Relaxed crystal structures

ScCo2 (Fd-3m), relaxed in r2SCAN:
{"group": "Fd-3m", "origin": 2, "cell": {"a": 6.896}, "sites": [["Sc", "8a", 0.125, 0.125, 0.125], ["Co", "16d", 0.5, 0.5, 0.5]]}

ScFe2 (I4/mmm), relaxed in r2SCAN:
{"group": "I4/mmm", "cell": {"a": 3.172, "c": 9.295}, "sites": [["Sc", "2a", 0, 0, 0], ["Fe", "4e", 0, 0, 0.3042]]}

ScFe2 (Imma), relaxed in r2SCAN:
{"group": "Imma", "cell": {"a": 4.131, "b": 6.187, "c": 7.314}, "sites": [["Sc", "4e", 0, 0.25, 0.5506], ["Fe", "8h", 0, 0.0552, 0.1629]]}

ScFe2 (P63/mmc), relaxed in r2SCAN:
{"group": "P6_3/mmc", "cell": {"a": 4.981, "c": 16.253}, "sites": [["Sc", "4e", 0, 0, 0.0935], ["Sc", "4f", "1/3", "2/3", 0.8437], ["Fe", "4f", "1/3", "2/3", 0.1243], ["Fe", "6g", 0.5, 0, 0], ["Fe", "6h", 0.1665, 0.333, 0.25]]}
